Relaxed structures: amorphous Si50K30Na10P10 oxide

A learned potential made each cell by melting and quenching, and DFT then relaxed it at 0 K.

A cell of the glass, with its volume free (K12Na4O58P4Si20), relaxed in r2SCAN+rVV10:
98
Lattice="11.518 0 0 0 11.518 0 0 0 11.518" pbc="T T T"
Si 1.348 9.384 0.09
K 9.419 9.75 0.058
Na 0.112 1.103 0.241
K 2.481 5.448 0.21
O 7.039 8.587 0.445
O 9.18 5.447 0.547
Si 10.686 4.765 0.603
Si 8.99 2.209 0.748
O 10.356 3.158 0.665
O 0.497 10.404 0.913
O 2.132 8.265 1.07
O 7.623 2.798 1.219
K 2.763 0.466 1.414
O 9.592 0.96 1.694
O 0.113 5.296 1.724
O 4.141 7.011 1.888
P 3.398 8.283 1.999
O 4.055 9.62 1.993
O 0.396 1.137 2.659
K 6.615 7.112 2.808
P 10.465 1.232 3.02
O 3.673 2.162 3.044
K 1.322 3.578 3.118
K 0.088 9.319 3.425
O 2.594 8.18 3.472
K 5.846 10.706 3.565
O 10.023 2.505 3.669
K 7.357 2.778 3.741
O 10.069 11.456 3.846
K 10.059 5.243 3.853
O 8.198 9.477 4.411
Si 3.717 2.112 4.602
O 6.494 5.1 4.616
O 3.792 5.264 4.85
P 3.185 8.492 4.887
O 4.655 8.653 4.944
Si 8.823 10.997 4.858
O 7.695 0.547 4.962
O 10.068 7.656 5.07
O 3.854 0.55 5.218
O 4.988 2.931 5.241
O 1.045 5.352 5.168
Si 5.216 4.574 5.333
O 2.421 9.8 5.277
O 2.346 2.71 5.356
Si 2.468 5.719 5.673
Si 9.063 8.714 5.667
O 2.604 7.412 5.814
O 1.325 0.468 6.081
O 9.704 10.246 6.065
Si 2.751 11.215 6.062
Si 1.413 2.058 6.511
Na 11.084 6.334 6.456
O 11.378 2.513 6.68
O 8.192 8.213 6.942
K 6.181 1.043 7.016
O 5.218 4.757 7.015
Na 5.647 8.613 7.013
O 2.776 5.264 7.253
O 3.261 10.995 7.55
O 2.197 2.261 7.923
O 6.911 10.29 7.879
P 4.152 5.267 8.011
Na 10.88 10.692 7.992
Si 10.649 2.853 8.107
O 10.637 4.491 8.124
O 4.526 6.8 8.151
O 9.14 2.286 8.253
O 1.326 9.149 8.311
Si 7.953 9.174 8.347
O 0.034 6.82 8.589
O 3.899 9.211 8.819
Si 2.486 10.248 8.887
O 1.41 0.047 9.064
O 9.315 9.555 9.053
O 0.019 2.213 9.304
O 4.088 4.608 9.32
Si 10.675 5.628 9.278
Si 1.011 7.895 9.289
O 6.995 8.141 9.291
Si 1.601 1.661 9.354
O 6.684 1.772 9.404
Si 3.94 7.727 9.404
Si 8.145 2.292 9.595
O 9.194 6.179 9.582
O 2.428 7.159 9.662
O 8.154 3.874 10.102
K 5.897 10.876 10.191
O 11.37 5.073 10.623
O 2.488 9.991 10.601
O 2.263 1.97 10.744
Si 8.296 5.365 10.69
O 4.859 7.583 10.695
O 0.382 8.391 10.696
O 8.964 1.476 10.784
Si 6.523 7.684 10.784
O 6.879 6.061 10.943
K 5.446 3.319 11.166

A cell of the glass, with its volume free (K12Na4O58P4Si20), relaxed in r2SCAN+rVV10:
98
Lattice="11.5013 0 0 0 11.5013 0 0 0 11.5013" pbc="T T T"
O 9.013 8.523 0.015
O 1.548 0.557 0.295
O 8.013 10.977 0.27
O 1.918 9.463 0.364
Si 2.915 1.385 0.531
Si 8.795 7.026 0.545
Si 1.636 7.887 0.526
O 4.801 6.828 0.581
O 7.201 6.741 0.764
O 10.284 3.873 1.015
O 4.087 0.35 1.099
O 0.115 7.702 1.052
O 9.256 1.692 1.195
Si 8.426 0.322 1.577
O 2.572 7.266 1.695
Na 5.828 3.463 1.881
O 2.793 2.08 2.047
P 9.376 3.056 2.023
Si 3.939 6.406 1.965
O 9.417 6.88 2.047
O 8.081 3.767 2.205
K 1.232 4.293 2.158
O 3.832 4.866 2.2
O 7.116 0.893 2.309
Si 10.868 7.523 2.472
O 9.355 10.913 2.52
Si 3.651 0.735 2.709
K 0.373 0.785 2.715
O 10.246 2.84 3.223
O 4.607 7.19 3.23
O 0.221 6.449 3.329
O 10.696 8.861 3.312
O 4.956 1.281 3.524
O 2.707 11.322 3.534
O 6.242 10.347 3.629
Si 6.42 0.51 3.746
Na 8.394 5.568 3.82
Si 9.931 10.201 3.888
O 6.897 7.835 4.292
K 2.481 8.946 4.333
Si 5.538 6.964 4.538
K 3.561 3.785 4.605
O 5.939 5.391 4.654
Si 7.042 9.422 4.708
O 10.882 11.093 4.738
O 8.636 9.675 4.756
P 0.232 6.127 4.944
O 1.019 4.817 4.997
O 7.128 0.851 5.086
O 10.262 5.937 5.291
Na 10.133 3.583 5.355
O 7.93 4.091 5.506
O 0.879 7.299 5.628
O 4.722 7.578 5.791
P 6.568 4.531 5.981
O 5.541 3.443 6.202
O 6.384 9.589 6.182
K 9.267 0.693 6.486
O 3.738 9.877 6.702
K 5.099 0.943 6.792
K 9.993 8.393 6.807
Si 4.979 8.916 6.751
K 1.766 0.239 7.075
O 6.617 5.531 7.105
Na 1.217 4.304 7.184
O 10.862 2.92 7.426
K 9.185 5.413 7.83
O 11.174 10.454 7.886
K 1.707 8.514 8.003
O 3.008 2.651 8.074
O 5.357 8.385 8.256
O 8.094 7.687 8.416
O 0.587 6.009 8.562
K 5.145 4.32 8.795
Si 10.876 2.536 8.962
Si 6.717 7.971 9.06
Si 10.539 10.952 9.232
O 10.245 1.072 9.264
Si 2.425 2.988 9.501
O 9.053 10.307 9.469
O 2.414 10.758 9.608
O 0.856 2.581 9.669
O 9.985 3.638 9.85
O 2.546 4.632 9.783
Si 1.33 5.74 9.916
O 6.11 6.682 9.992
O 6.83 9.174 10.23
O 1.917 7.127 10.618
O 11.362 10.526 10.589
Si 8.262 9.747 10.737
O 3.255 2.343 10.795
Si 1.454 10.703 10.845
K 4.466 9.73 10.942
O 9.345 5.888 11.04
Si 10.351 4.612 11.075
O 0.378 5.12 11.113
O 5.991 4.659 11.431
P 6.03 6.13 11.426

A cell of the glass, with its volume free (K12Na4O58P4Si20), relaxed in r2SCAN+rVV10:
98
Lattice="11.5035 0 0 0 11.5035 0 0 0 11.5035" pbc="T T T"
O 3.995 6.644 0.002
Si 2.975 7.888 0.211
Si 9.842 7.992 0.233
O 1.325 0.228 0.337
O 9.903 6.348 0.4
O 3.579 9.354 0.465
O 7.753 10.252 0.53
O 5.379 11.208 0.471
O 0.956 5.438 0.733
O 8.899 2.722 0.843
Si 4.316 5.246 0.861
O 5.99 8.665 1.102
Si 4.893 9.859 1.239
O 11.002 1.562 1.26
K 6.18 2.176 1.295
O 5.734 5.54 1.628
O 2.137 7.582 1.573
O 9.173 8.602 1.558
P 0.803 0.564 1.72
Si 7.516 9.002 1.756
Si 1.767 6.054 2.004
P 9.851 2.271 2.093
O 3.141 5.185 2.051
O 1.721 1.424 2.548
O 0.124 10.932 2.451
O 7.382 7.44 2.639
O 10.381 3.491 2.747
O 4.633 10.087 2.821
O 9.058 1.296 2.896
Si 6.293 6.297 2.941
K 9.601 5.872 3.032
O 7.277 9.949 3.118
O 0.827 6.058 3.268
Na 9.676 10.751 3.582
O 5.898 3.074 3.69
K 2.086 9.904 3.825
O 7.159 5.238 3.87
O 5.032 6.756 3.878
Si 5.858 10.251 3.954
K 3.183 3.146 4.085
P 6.75 3.872 4.617
O 5.765 0.087 4.727
Na 7.689 1.085 4.819
Si 0.748 6.054 4.948
O 5.628 9.001 5.027
O 8.008 3.289 5.162
O 1.454 7.587 5.221
K 10.69 3.218 5.338
O 10.708 6.127 5.331
Si 5.109 7.504 5.324
K 8.598 8.074 5.443
O 1.58 4.82 5.485
O 5.82 4.337 5.82
O 9.028 10.783 5.791
O 3.722 7.389 6.128
O 6.207 6.841 6.324
P 2.28 8.001 6.508
O 2.454 9.485 6.54
Si 6.06 5.378 7.087
K 4.979 10.59 7.112
Si 8.969 11.342 7.267
O 10.041 1.088 7.461
Na 10.477 6.004 7.534
O 7.438 0.359 7.618
O 7.57 5.168 7.731
O 1.75 7.265 7.695
K 2.341 4.721 7.914
O 9.061 7.674 7.858
O 9.666 3.621 7.963
O 4.964 5.253 8.195
Si 10.577 2.267 8.449
O 0.598 2.591 8.521
O 7.09 2.716 8.517
Si 8.157 3.906 8.526
O 9.293 10.324 8.521
O 5.051 1.151 8.778
Si 6.633 1.154 8.799
Si 9.618 8.765 8.813
O 11.29 8.8 8.952
Na 4.96 3.409 9.429
K 6.457 7.306 9.728
O 6.091 9.84 9.781
O 9.83 1.952 9.924
O 0.144 6.313 9.899
K 3.159 11.095 9.935
Si 0.579 7.916 10.022
O 8.346 4.176 10.157
O 7.212 0.714 10.303
O 2.145 8.097 10.33
O 9.083 8.426 10.375
Si 9.426 3.192 10.881
Si 6.654 10.778 10.915
O 10.804 4.03 11.012
K 10.183 11.113 11.084
K 1.782 2.817 11.321
Si 11.182 5.553 11.275
O 4.331 3.938 11.494
O 11.403 8.384 11.486

A cell of the glass, with its volume free (K12Na4O58P4Si20), relaxed in r2SCAN+rVV10:
98
Lattice="11.5581 0 0 0 11.5581 0 0 0 11.5581" pbc="T T T"
O 1.917 2.339 0.026
O 5.061 0.11 0.183
O 0.158 7.517 0.247
K 2.925 10.314 0.151
Si 5.319 1.65 0.306
O 10.485 3.805 0.261
Si 7.18 5.8 0.298
O 8.102 7.173 0.293
P 7.676 8.722 0.504
O 2.608 6.635 0.747
O 6.818 2.057 0.754
K 10.327 11.2 0.754
O 6.256 8.766 0.916
Si 2.672 2.306 1.423
O 4.274 2.406 1.362
Si 1.341 7.483 1.415
Si 10.004 3.297 1.725
O 8.69 9.069 1.691
O 9.097 1.975 1.775
O 6.829 5.394 1.836
Na 9.945 6.848 1.826
O 1.762 8.853 2.021
O 2.149 0.921 2.143
Si 7.502 1.796 2.211
Na 5.739 10.467 2.246
O 2.251 3.565 2.422
O 9.254 4.574 2.423
O 11.318 2.832 2.522
O 0.597 6.462 2.515
Na 4.316 5.124 2.68
O 7.125 0.453 2.889
O 7.142 3.122 3.129
Si 7.703 4.654 3.075
Si 8.619 9.251 3.347
Si 0.989 3.286 3.429
O 9.609 10.568 3.561
Si 1.854 0.606 3.713
O 9.635 8.013 3.824
O 0.612 11.139 3.847
O 7.202 9.254 3.984
Si 0.947 6.112 4.059
O 2.55 6.312 4.218
O 3.235 0.026 4.306
O 0.544 4.554 4.314
O 1.413 2.042 4.38
O 7.674 5.337 4.469
K 2.44 9.022 4.634
Si 10.785 10.817 4.635
O 4.632 5.356 5.056
O 0.159 7.029 5.114
Si 10.336 7.94 5.323
K 6.785 11.445 5.354
O 10.454 0.563 5.538
O 10.966 9.478 5.548
P 3.374 5.944 5.638
K 6.545 7.317 5.695
K 6.022 3.297 5.803
P 3.596 0.019 5.952
O 8.503 2.096 6.048
O 4.5 10.37 6.067
O 4.273 1.342 6.201
K 9.486 4.672 6.26
O 3.512 7.284 6.343
O 2.448 5.029 6.403
O 9.433 7.366 6.452
P 9.417 1.075 6.645
O 2.223 11.384 6.573
K 1.834 2.562 6.903
O 8.79 11.453 7.32
O 10.466 1.806 7.58
Na 1.646 6.689 7.793
K 4.277 9.044 8.203
K 0.192 10.571 8.261
O 6.132 7.089 8.504
K 8.724 7.996 8.791
O 4.936 4.633 8.892
O 0.109 7.966 9.101
Si 10.496 2.105 9.227
O 2.995 2.682 9.211
O 9.658 3.542 9.317
O 0.495 2.534 9.403
Si 5.283 6.175 9.442
O 3.757 6.806 9.815
O 1.865 0.25 9.896
K 7.46 0.289 9.864
Si 4.178 3.563 9.866
Si 1.824 1.808 10.028
O 9.963 0.928 10.101
O 1.346 5.866 10.124
O 10.282 5.959 10.235
Si 0.065 6.915 10.266
O 5.232 2.518 10.466
Si 9.657 4.511 10.607
Si 2.8 5.953 10.845
O 8.164 9.506 10.888
O 3.483 4.502 11.037
O 5.864 5.971 10.98
O 8.144 4.723 11.132

A cell of the glass, with its volume free (K12Na4O58P4Si20), relaxed in r2SCAN+rVV10:
98
Lattice="11.4814 0 0 0 11.4814 0 0 0 11.4814" pbc="T T T"
K 4.404 4.047 0.039
O 0.077 3.316 0.052
O 5.763 11.019 0.526
O 6.789 4.578 0.63
O 9.059 11.344 0.622
Si 8.181 3.923 0.75
Si 6.575 9.613 0.839
O 8.185 2.292 0.991
O 1.15 1.25 1.06
Na 3.62 0.727 1.291
P 0.83 2.685 1.317
Si 5.439 7.043 1.346
O 5.334 8.691 1.424
O 1.98 3.58 1.634
K 1.564 6.131 1.57
O 9.236 4.462 1.889
O 7.015 6.893 1.878
O 10.057 9.572 2.049
O 4.303 6.259 2.089
P 9.027 10.642 2.069
O 7.54 10.083 2.155
O 11.198 2.722 2.48
K 2.965 8.55 2.914
Si 10.182 3.882 3.04
O 2.961 11.048 3.106
O 9.201 0.16 3.173
O 9.323 6.946 3.222
O 4.583 1.472 3.276
Si 7.734 6.666 3.288
K 0.459 0.122 3.486
O 11.088 5.078 3.626
O 0.541 7.563 3.582
K 4.475 4.165 3.788
O 7.367 5.153 3.814
Si 10.79 6.675 3.934
P 3.678 0.521 4.04
K 6.911 0.838 4.005
O 9.206 3.285 4.226
O 7.147 7.627 4.453
Si 8.01 4.18 4.919
K 9.755 9.486 4.926
O 2.711 1.247 4.958
O 4.696 11.074 4.956
O 3.953 8.435 5.216
O 6.805 3.206 5.401
O 10.452 6.878 5.546
Si 4.719 9.647 5.808
Si 6.838 7.713 6.043
O 8.655 5.005 6.147
K 1.992 6.9 6.051
O 6.319 9.254 6.216
Na 2.177 3.186 6.284
O 3.822 4.868 6.397
O 5.903 6.551 6.613
K 10.15 2.415 6.7
O 0.407 4.487 6.692
Si 9.412 6.359 6.67
O 10.346 11.259 6.727
O 5.148 1.941 6.825
O 8.293 7.557 6.832
P 6.394 2.736 6.939
Na 3.289 0.697 6.989
O 1.401 10.169 7.028
Si 5.026 5.331 7.289
O 4.209 10.142 7.289
O 1.034 1.288 7.538
O 7.626 2.09 7.473
Si 0.259 11.38 7.459
O 6.145 4.132 7.616
Si 11.459 4.943 8.123
O 10.187 6.045 8.052
K 7.909 11.025 8.056
Si 1.495 9.691 8.595
O 1.4 8.1 8.709
O 4.677 5.813 8.823
Si 4.35 9.897 8.864
O 10.889 3.664 9.008
O 1.172 5.575 9.026
O 0.236 10.636 9.064
O 4.753 8.391 9.23
O 2.832 10.223 9.408
O 5.433 10.945 9.394
Si 1.37 6.937 9.898
Si 4.44 6.964 9.922
K 1.878 1.381 9.995
O 7.254 0.928 10.395
O 9.765 1.718 10.406
Si 10.323 3.255 10.439
O 2.921 6.863 10.479
Si 5.684 0.475 10.67
O 4.533 1.537 10.825
O 9.099 4.215 10.868
K 10.2 9.131 10.947
Na 7.727 6.618 11.007
O 0.348 7.202 11.041
O 5.425 6.728 11.182
O 7.454 8.969 11.183
Si 8.531 1.195 11.345

A cell of the glass, with its volume free (K12Na4O58P4Si20), relaxed in r2SCAN+rVV10:
98
Lattice="11.3363 0 0 0 11.3363 0 0 0 11.3363" pbc="T T T"
O 7.977 7.105 0.049
O 11.033 3.712 0.187
O 4.644 1.627 0.517
O 5.329 6.952 0.675
O 2.779 7.146 0.677
Si 3.966 6.041 0.757
Si 1.671 8.298 0.942
O 0.015 6.035 1.042
Si 8.113 4.086 1.05
Si 6.928 6.752 1.187
O 6.879 5.048 1.299
O 2.546 9.712 1.323
O 7.797 2.578 1.531
P 10.99 4.661 1.489
P 3.889 2.012 1.743
O 2.456 2.339 1.656
K 11.319 1.358 1.846
O 9.427 4.664 1.855
K 8.15 10.024 2.021
O 4.718 3.292 2.424
O 3.789 5.627 2.426
K 9.741 7.476 2.55
O 1.081 8.295 2.517
O 5.467 9.992 2.464
O 7.148 7.428 2.597
O 0.341 4.076 2.669
O 4.128 0.973 2.9
Si 1.915 9.74 2.877
O 6.795 0.784 3.117
Si 7.9 1.958 3.059
P 4.266 4.472 3.331
Si 5.397 11.308 3.289
O 1.201 11.033 3.353
O 9.333 1.497 3.47
Na 5.2 8.057 3.455
O 7.375 3.148 4.043
O 5.569 5.06 3.978
O 2.987 9.232 4.068
O 9.956 9.63 4.122
K 1.362 6.128 4.238
O 3.28 4.123 4.39
K 2.228 1.488 4.771
Si 6.872 4.45 4.77
O 8.124 5.482 4.754
O 5.135 11.181 4.907
K 10.262 3.53 4.992
Na 9.356 0.148 5.27
O 10.015 7.283 5.276
Si 10.595 8.866 5.319
O 0.878 8.647 5.482
Si 2.406 9.2 5.597
Si 8.63 6.607 5.8
O 7.421 7.68 5.933
Si 5.877 0.074 6.318
O 6.406 4.166 6.288
O 3.336 8.088 6.345
O 6.525 1.544 6.419
O 7.051 10.27 6.449
O 2.499 10.593 6.442
O 10.038 1.662 6.721
O 10.14 9.547 6.766
K 3.326 4.637 7.106
O 0.405 5.388 7.128
Si 7.022 8.769 7.081
O 9.03 5.856 7.189
Si 6.513 2.901 7.361
O 4.835 11.227 7.513
O 5.601 8.396 7.694
Si 10.515 5.951 7.926
Si 3.992 8.081 7.875
Si 3.273 10.921 7.902
O 8.013 2.921 8.026
Si 9.346 1.944 8.083
O 8.157 8.605 8.218
Si 9.748 8.904 8.194
O 5.371 3.071 8.433
O 10.603 7.547 8.417
O 3.804 6.703 8.583
O 3.361 9.419 8.626
O 2.662 0.734 8.765
O 8.763 0.6 8.889
O 10.31 2.667 9.21
O 10.343 5.284 9.445
K 6.156 5.696 9.528
O 10.008 9.88 9.467
K 1.659 6.142 9.873
Na 3.678 2.663 10
P 9.087 11.02 10.144
Si 10.042 3.885 10.199
K 6.731 1.72 10.447
K 1.109 10.961 10.469
O 7.782 10.498 10.647
O 8.526 3.935 10.805
Na 10.083 7.36 10.798
O 9.965 0.364 11.139
O 3.831 4.836 11.107
O 0.671 8.462 11.091
K 5.018 9.647 11.269
